Relaxed structures from a DFT study of an O vacancy near the interface of amorphous HfO2 on amorphous InGa3Zn2O8

They can include metastable forms and reference structures, such as a clean host or a free molecule. Learned potentials proposed many of the starting structures, and made any amorphous part.

A reaction's end (Ga30H2Hf40In10O159Zn20), relaxed in HSE06:
261
Lattice="11 0 0 0 11 0 0 0 25.96" pbc="T T T"
O 6.255 8.404 -0.002
Ga 0.847 4.852 0.16
O 0.623 1.342 0.391
Ga 1.784 9.366 0.557
O 4.489 5.75 0.723
O 4.281 10.99 0.661
O 0.47 8.096 0.834
O 10.254 5.847 0.923
O 3.418 8.463 0.901
Zn 4.752 1.891 0.995
In 9.74 2.441 1.1
O 7.694 9.972 1.284
O 1.804 5.515 1.645
Zn 7.279 0.853 1.692
O 7.161 5.852 1.694
Zn 7.056 7.969 1.764
In 9.764 9.81 1.812
O 1.023 10.375 1.944
Ga 1.386 1.289 2.144
O 6.208 2.618 2.135
Zn 5.687 4.578 2.074
Ga 4.478 9.778 2.092
O 3.135 2.025 2.188
Ga 0.484 6.77 2.248
O 8.991 7.784 2.332
O 0.572 3.023 2.39
In 3.44 6.77 2.438
O 9.325 0.859 2.467
O 8.885 3.728 2.541
Ga 8.87 5.615 2.524
Zn 2.591 3.847 2.681
O 5.197 8.08 2.844
O 5.75 0.053 2.987
O 1.692 7.848 3.129
O 4.2 4.916 3.352
O 10.569 5.786 3.528
O 3.314 10.16 3.47
Zn 7.541 2.865 3.613
Zn 4.017 1.003 3.712
Ga 1.477 9.649 3.723
Ga 0.131 4.063 3.882
O 10.269 9.64 3.95
O 1.146 0.745 4.084
O 8.161 6.052 4.284
In 10.061 0.77 4.501
O 1.869 4.278 4.543
In 9.017 7.966 4.473
Ga 6.713 10.655 4.478
Ga 5.416 7.879 4.694
O 7.063 8.889 4.673
O 7.998 0.965 4.94
O 3.444 6.91 4.863
O 10.22 2.935 5.015
O 6.576 3.561 5.079
Ga 3.426 5.067 5.135
O 3.66 1.926 5.302
Ga 7.187 5.19 5.533
O 1.571 9.299 5.578
O 5.861 6.429 5.689
O 5.847 0.239 5.992
In 1.876 1.209 6.029
Ga 2.739 8.038 6.11
Zn 5.038 2.906 6.165
O 4.548 8.704 6.313
O 9.712 7.9 6.411
O 10.776 0.299 6.577
Zn 0.002 9.291 6.736
Ga 7.418 1.132 6.758
Ga 10.425 3.384 6.778
O 4.032 4.533 6.802
Ga 4.706 10.381 7.117
O 10.548 5.14 7.178
O 7.934 5.181 7.243
O 1.018 2.613 7.306
Zn 5.635 7.244 7.381
O 2.979 10.961 7.397
O 6.305 2.347 7.578
O 9.065 2.342 7.585
Ga 9.116 6.595 7.555
O 2.027 7.438 7.693
O 8.262 10.785 7.772
Ga 9.872 0.647 8.194
Zn 0.899 5.896 8.216
O 7.385 7.664 8.151
O 5.737 10.359 8.62
In 7.682 3.662 8.695
Ga 4.157 4.668 8.723
O 0.36 9.736 8.717
Ga 7.416 9.408 8.787
O 4.512 6.686 8.855
Ga 2.142 10.3 8.913
Zn 1.745 2.632 9.007
O 3.726 2.877 9.126
O 10.183 6.849 9.108
Zn 5.436 1.652 9.198
Ga 2.821 7.391 9.433
O 5.939 4.634 9.48
O 2.36 5.45 9.551
O 3.419 9.175 9.615
O 1.912 0.763 9.955
O 9.872 0.998 10.025
O 7.156 2.163 10.128
In 6.238 6.633 10.149
Ga 10.659 8.582 10.087
O 8.89 9.32 10.08
O 8.9 4.262 10.5
O 6.425 8.807 10.458
O 1.34 7.777 10.619
Ga 4.869 9.915 10.617
O 4.801 0.735 10.73
Ga 9.613 6.007 10.741
O 1.171 3.126 10.777
H 7.883 6.45 10.781
Ga 8.298 1.051 11.012
Zn 0.448 0.425 11.116
In 3.261 1.993 11.198
Ga 1.871 4.82 11.364
H 9.745 7.462 11.457
Zn 7.338 3.592 11.616
Ga 7.907 9.046 11.635
O 3.539 4.015 11.691
O 0.041 5.279 11.73
O 5.043 6.66 11.853
O 0.109 9.598 11.866
In 10.345 3.179 12.072
O 7.643 10.792 12.201
O 4.667 9.44 12.374
O 8.406 2.155 12.524
Ga 4.72 5.045 12.542
Ga 1.175 8.034 12.502
O 0.017 1.293 12.812
O 2.155 6.313 12.846
O 2.853 0.937 12.93
O 6.256 4.167 13.003
Zn 5.742 8.027 13.131
O 7.699 7.979 13.052
O 1.301 3.676 13.407
Zn 10.447 10.424 13.477
O 10.738 7.434 13.573
Zn 3.534 10.22 13.607
O 9.724 4.241 13.836
Hf 0.328 5.506 13.907
O 2.202 8.64 14.025
Hf 7.437 0.868 14.115
Hf 1.593 1.889 14.129
O 4.319 5.239 14.39
Zn 8.994 7.53 14.462
O 5.758 2.055 14.732
Hf 3.231 6.94 14.707
O 8.953 10.704 14.689
O 5.009 7.928 14.923
Hf 5.766 4.043 15.071
O 0.576 10.799 15.063
O 6.174 10.633 15.269
O 8.501 2.149 15.356
O 1.726 5.691 15.401
O 3.058 2.424 15.515
O 3.353 10.578 15.517
O 7.351 5.079 15.637
O 10.128 5.941 15.664
O 0.43 2.176 15.786
Hf 9.169 4.113 15.831
O 8.023 8.003 16.04
Hf 9.965 0.846 16.11
Hf 4.621 0.997 16.12
Hf 1.629 9.457 16.148
Hf 6.193 8.864 16.42
O 2.791 7.712 16.59
O 0.059 8.115 16.721
O 5.432 3.945 17.057
O 10.983 4.101 17.079
Hf 0.705 6.195 17.095
Hf 1.85 2.981 17.162
O 5.537 7.169 17.538
O 10.108 10.376 17.492
O 5.963 1.192 17.62
O 8.462 4.247 17.741
Hf 9.167 8.482 17.711
Hf 6.861 5.579 17.835
O 9.55 1.817 17.889
O 3.519 1.868 17.893
O 4.966 9.69 17.924
O 7.503 9.654 17.911
O 2.167 10.115 17.882
O 2.199 4.816 18.024
Hf 3.726 8.055 18.442
O 1.075 1.78 18.575
O 8.273 6.833 18.634
Hf 5.287 2.813 18.822
Hf 10.081 3.629 18.917
O 10.778 5.75 18.923
O 1.692 7.497 18.978
Hf 6.414 10.912 19.212
Hf 10.08 0.398 19.254
Hf 2.684 0.496 19.319
O 6.12 4.715 19.465
O 10.154 8.428 19.528
O 3.866 6.419 19.663
O 6.923 2.072 19.808
Hf 1.794 5.607 19.923
O 4.637 0.923 19.987
O 3.275 9.399 20.082
O 8.365 10.792 20.107
O 0.791 10.768 20.168
O 0.747 3.889 20.336
O 8.884 4.518 20.287
O 4.194 3.432 20.443
Hf 9.474 6.503 20.44
O 9.895 2.058 20.451
Hf 0.984 8.758 20.496
O 6.141 9.741 20.923
O 2.374 1.585 21.137
Hf 4.736 5.315 21.201
Hf 7.58 3.28 21.272
O 0.417 6.791 21.263
O 8.057 7.681 21.306
Hf 0.574 2.271 21.531
O 2.664 5.602 21.748
Hf 8.103 9.625 21.795
Hf 4.375 9.049 21.868
O 10.266 9.469 21.921
Hf 4.21 2.004 22.009
O 6.629 4.916 22.003
O 5.285 7.183 22.007
O 2.283 8.441 22.137
O 6.219 2.157 22.507
O 9.134 5.738 22.494
O 4.24 10.963 22.529
O 8.691 2.81 22.902
O 4.228 3.967 22.906
Hf 7.228 6.692 22.947
O 0.481 3.455 23.126
Hf 1.626 6.775 23.072
O 0.426 0.929 23.234
O 7.152 8.729 23.453
O 8.665 10.746 23.478
Hf 10.655 10.147 23.729
Hf 9.669 4.348 23.828
O 3.163 1.706 24.022
O 0.334 8.209 23.967
O 4.253 8.923 24.012
Hf 7.091 2.227 24.406
O 3.086 6.36 24.405
O 0.293 5.791 24.491
O 5.771 5.975 24.462
Hf 3.921 10.859 24.563
O 6.077 0.324 24.696
Hf 1.266 2.168 24.674
O 8.423 6.691 24.744
Hf 4.128 4.49 24.785
O 8.016 3.979 24.989
O 1.919 10.309 24.966
Hf 7.486 9.945 25.122
O 5.411 3.019 25.407
Hf 10.177 7.36 25.381
Hf 4.611 7.46 25.356
O 10.658 3.494 25.517
O 2.315 3.821 25.464
O 9.594 9.425 25.487
Zn 7.21 5.515 25.788
O 8.209 1.346 25.885
